Relaxed structures from a DFT study of interstitial H in amorphous In-Ga-Zn oxide (In:Ga:Zn = 2:1:1)

They can include metastable forms and reference structures, such as a clean host or a free molecule. Learned potentials proposed many of the starting structures, and made any amorphous part.

A periodic cell (Ga18HIn36O99Zn18, charge -1), relaxed in HSE06:
172
Lattice="13.0108 0 0 0 13.0108 0 0 0 13.0108" pbc="T T T"
In 12.247 0.674 0.134
O 7.313 3.346 0.149
Zn 5.185 6.33 0.237
O 5.769 10.425 0.227
Zn 8.019 5.14 0.314
O 8.924 6.907 0.264
O 11.658 6.861 0.413
Zn 4.345 3.195 0.702
O 12.85 4.105 0.736
Zn 10.51 11.136 0.711
In 1.312 10.708 0.764
O 5.363 1.324 0.928
Ga 7.171 1.689 0.942
Ga 0.178 5.882 1.132
O 6.395 7.593 1.107
Zn 2.339 7.837 1.225
O 3.202 9.729 1.252
Zn 11.048 3.45 1.432
O 4.52 4.968 1.36
O 0.54 8.822 1.449
O 9.557 4.745 1.53
Zn 1.059 2.761 1.612
O 2.949 2.39 1.835
In 3.504 0.39 1.942
O 12.329 11.195 1.881
O 12.95 1.092 1.988
In 10.251 6.789 2.056
Zn 5.992 10.642 2.121
O 1.687 6.268 2.176
O 8.272 1.71 2.39
O 9.675 11.781 2.405
O 1.933 11.858 2.514
O 10.416 8.846 2.69
Zn 12.276 9.412 2.785
Ga 0.157 12.519 2.832
O 12.098 5.968 2.893
O 4.758 12.018 2.943
In 8.642 3.7 3.062
O 6.537 3.927 3.15
Ga 5.008 4.927 3.112
In 6.975 7.749 3.053
O 7.624 9.85 3.123
Zn 9.421 0.466 3.193
O 10.715 3.019 3.344
O 5.245 9.332 3.448
Ga 9.422 10.247 3.398
In 3.314 10.311 3.378
O 0.996 3.427 3.474
O 8.648 6.545 3.495
O 5.378 6.619 3.811
In 0.887 6.96 3.909
O 2.682 8.277 3.968
O 3.017 0.961 4.207
Ga 2.548 2.799 4.176
In 12.236 4.189 4.202
O 3.9 4.096 4.332
O 12.9 8.666 4.538
O 12.955 12.479 4.607
Ga 4.198 7.687 4.772
Zn 6.535 3.083 4.876
Ga 6.435 9.886 4.866
In 4.757 12.896 5.02
O 8.443 3.537 5.112
H 10.728 8.113 5.09
O 9.69 0.591 5.178
O 9.939 10.627 5.151
Ga 9.074 6.238 5.272
O 3.255 11.274 5.341
Zn 1.787 12.722 5.267
O 6.351 1.237 5.353
O 6.426 11.587 5.439
O 0.274 5.659 5.524
O 10.55 5.155 5.627
O 7.634 8.708 5.591
O 10.294 7.654 5.827
In 11.335 12.073 5.796
In 10.138 2.704 5.859
O 5.031 8.99 5.898
O 12.155 2.922 5.98
O 2.279 3.01 6.101
In 7.871 12.938 6.059
O 7.607 6.103 6.304
O 4.162 6.555 6.332
Ga 0.384 9.014 6.269
In 3.814 4.463 6.492
O 5.817 3.779 6.58
Ga 11.77 6.242 6.596
O 12.557 10.563 6.84
O 2.122 8.846 6.873
In 9.15 9.438 6.931
In 6.185 7.522 7.037
O 1.273 0.081 7.064
O 4.251 0.477 7.051
In 0.606 3.953 7.092
In 3.806 10.172 7.165
O 12.6 7.724 7.375
O 8.731 11.578 7.525
O 11.324 0.099 7.648
In 5.557 1.96 7.609
In 7.471 4.614 7.749
In 2.575 1.433 7.841
O 9.208 2.911 7.801
O 2.275 5.274 7.886
O 7.202 0.714 7.975
In 2.89 7.27 8.026
O 12.057 5.109 8.134
O 7.457 8.712 8.317
In 0.667 11.593 8.291
O 3.868 3.032 8.426
O 4.637 8.437 8.477
O 5.376 10.98 8.62
O 1.057 2.614 8.695
O 6.368 6.167 8.744
Ga 10.025 12.328 8.664
O 9.06 5.527 8.832
In 11.525 8.979 8.753
O 2.657 10.893 8.837
Zn 12.482 1.361 8.86
Zn 7.105 12.015 8.919
Ga 8.242 1.921 9.075
O 6.668 3.058 9.122
In 10.372 4.037 9.291
Zn 8.17 7.135 9.272
Ga 6.11 9.388 9.462
O 0.216 10.03 9.621
In 2.647 4.111 9.689
O 10.731 11.007 9.705
O 9.069 0.39 9.804
Zn 12.719 5.98 9.827
O 2.108 7.804 9.92
Ga 4.154 11.732 9.883
O 0.201 12.857 9.892
O 3.272 0.406 10.007
O 11.437 2.427 10.058
Ga 2.005 9.641 10.252
O 7.568 10.683 10.272
Zn 5.458 6.567 10.39
O 11.894 7.635 10.486
O 3.732 5.663 10.626
O 8.664 2.909 10.667
O 0.977 4.768 10.672
O 8.941 7.999 10.848
O 5.681 12.574 10.806
O 11.16 4.994 11.008
O 6 8.402 11.039
In 9.509 10.01 11.002
O 3.722 10.313 11.061
Zn 12.224 11.349 11.065
In 6.615 3.638 11.188
In 1.678 0.322 11.344
Ga 2.536 6.792 11.442
In 12.545 3.483 11.623
In 9.578 1.297 11.689
O 4.652 2.972 11.702
In 10.353 6.707 11.725
In 4.644 0.942 11.889
O 6.554 5.636 11.857
O 1.43 9.545 12.005
In 7.068 11.645 12.121
O 0.755 1.919 12.244
O 11.265 9.895 12.265
O 10.688 12.597 12.315
In 12.769 8.405 12.398
O 0.451 12.076 12.474
O 1.157 6.738 12.627
In 7.498 8.345 12.56
O 7.818 0.502 12.66
O 3.774 7.658 12.664
Ga 4.236 9.521 12.657
O 8.511 10.229 12.832
O 10.955 2.338 12.875
O 3.133 12.967 12.889

A periodic cell (Ga18In36O99Zn18), relaxed in r2SCAN:
171
Lattice="13.0108 0 0 0 13.0108 0 0 0 13.0108" pbc="T T T"
O 7.344 3.369 0.093
In 12.251 0.607 0.209
Zn 5.227 6.315 0.23
O 8.928 6.909 0.248
O 5.841 10.396 0.19
Zn 8.037 5.139 0.33
O 11.674 6.851 0.398
Zn 4.346 3.206 0.685
Zn 10.506 11.056 0.666
O 12.794 4.094 0.782
In 1.359 10.694 0.789
O 5.407 1.384 0.906
Ga 7.237 1.733 0.934
O 6.417 7.577 1.126
Ga 0.199 5.864 1.154
O 4.51 4.974 1.34
Zn 2.399 7.82 1.284
O 3.248 9.728 1.266
Zn 10.998 3.41 1.505
O 0.573 8.803 1.488
Zn 1.029 2.753 1.626
O 9.561 4.769 1.579
O 12.333 11.192 1.817
In 3.52 0.423 1.945
O 2.937 2.426 1.852
O 12.908 1.089 2.078
In 10.264 6.827 2.068
Zn 5.99 10.685 2.082
O 1.719 6.249 2.195
O 9.711 11.853 2.331
O 8.29 1.814 2.421
O 10.407 8.955 2.467
O 1.936 11.868 2.532
Zn 12.27 9.423 2.787
Ga 0.141 12.48 2.848
O 12.12 6.019 2.886
O 4.773 12.04 2.938
Zn 9.444 0.528 3.128
Ga 4.978 4.947 3.102
In 6.999 7.759 3.09
O 7.602 9.943 3.056
In 8.64 3.832 3.199
O 6.535 3.979 3.166
Ga 9.408 10.294 3.278
O 10.676 3.045 3.444
O 5.215 9.345 3.379
In 3.298 10.32 3.38
O 0.943 3.466 3.477
O 8.723 6.631 3.566
O 5.345 6.634 3.794
In 0.872 6.97 3.925
O 2.654 8.291 3.956
Ga 2.51 2.827 4.145
O 2.986 0.976 4.208
O 3.88 4.102 4.323
In 12.196 4.288 4.256
O 12.91 8.726 4.521
O 12.962 12.297 4.623
Zn 6.469 3.051 4.839
Ga 4.159 7.675 4.754
Ga 6.346 9.898 4.782
In 4.733 12.893 5.018
O 9.725 0.522 5.144
O 9.921 10.577 5.061
O 8.382 3.452 5.246
Zn 1.782 12.711 5.224
O 6.335 1.207 5.315
O 7.53 8.586 5.339
O 3.243 11.278 5.339
Ga 9.054 6.51 5.419
O 10.526 5.354 5.53
O 6.393 11.539 5.502
O 0.229 5.739 5.593
In 10.146 2.609 5.826
In 11.313 12.006 5.798
O 5.003 8.983 5.869
O 12.129 2.983 6.011
In 7.865 12.923 5.997
O 2.229 3.036 6.087
O 7.472 6.051 6.193
Ga 0.401 9.041 6.231
O 4.099 6.556 6.326
In 3.785 4.459 6.499
O 5.769 3.724 6.551
O 10.026 7.676 6.592
Ga 11.61 6.355 6.691
In 8.931 9.465 6.656
O 2.115 8.889 6.902
O 1.224 0.103 6.999
In 6.107 7.449 7.01
O 12.497 10.48 6.994
O 4.211 0.451 7.064
In 0.569 4.05 7.114
In 3.832 10.193 7.162
O 12.668 7.745 7.407
O 8.75 11.482 7.402
In 5.537 1.921 7.631
In 7.488 4.538 7.622
O 11.358 0.001 7.686
In 2.515 1.505 7.734
O 9.307 2.777 7.809
O 7.225 0.657 7.932
O 2.252 5.274 7.945
In 2.868 7.276 8.05
O 11.989 5.15 8.172
O 7.508 8.702 8.192
In 0.708 11.663 8.302
O 3.851 3.032 8.418
O 4.664 8.432 8.467
O 5.417 10.981 8.606
Ga 10.035 12.152 8.599
O 0.987 2.614 8.678
O 6.379 6.125 8.713
O 9.021 5.422 8.786
O 2.701 10.94 8.841
Zn 12.449 1.369 8.88
In 11.977 8.953 8.895
Ga 8.275 1.828 9.04
Zn 7.111 12.038 8.967
O 6.701 3.006 9.073
Zn 8.183 7.07 9.177
In 10.364 3.971 9.297
O 10.588 10.501 9.284
Ga 6.173 9.379 9.411
O 9.097 0.214 9.763
In 2.685 4.083 9.756
O 0.334 10.194 9.793
Zn 12.738 5.871 9.877
O 2.104 7.87 9.935
Ga 4.208 11.777 9.863
O 0.182 12.885 9.934
O 3.32 0.436 10.038
O 11.388 2.332 10.162
O 7.604 10.647 10.245
Ga 2.127 9.704 10.32
Zn 5.488 6.561 10.362
O 11.973 7.579 10.488
O 8.671 2.81 10.625
O 3.736 5.716 10.592
O 0.975 4.678 10.722
O 8.979 7.93 10.748
O 5.775 12.616 10.758
O 11.153 4.943 11.019
O 6.05 8.389 10.983
In 9.535 9.939 10.964
In 6.636 3.651 11.131
O 3.795 10.363 11.076
Zn 12.287 11.393 11.138
In 1.717 0.365 11.37
Ga 2.575 6.845 11.458
In 9.669 1.25 11.622
O 4.628 3.019 11.653
In 12.524 3.437 11.702
In 10.358 6.673 11.724
O 6.573 5.652 11.834
In 4.695 0.97 11.869
O 1.531 9.494 12.062
In 7.138 11.657 12.112
O 11.33 9.88 12.16
O 10.783 12.504 12.171
O 0.766 1.905 12.359
In 12.829 8.38 12.443
In 7.494 8.334 12.55
O 0.533 12.084 12.508
O 1.189 6.701 12.632
O 7.913 0.496 12.69
O 3.823 7.67 12.675
Ga 4.269 9.53 12.674
O 8.593 10.218 12.815
O 3.198 12.971 12.897
O 10.935 2.255 12.974
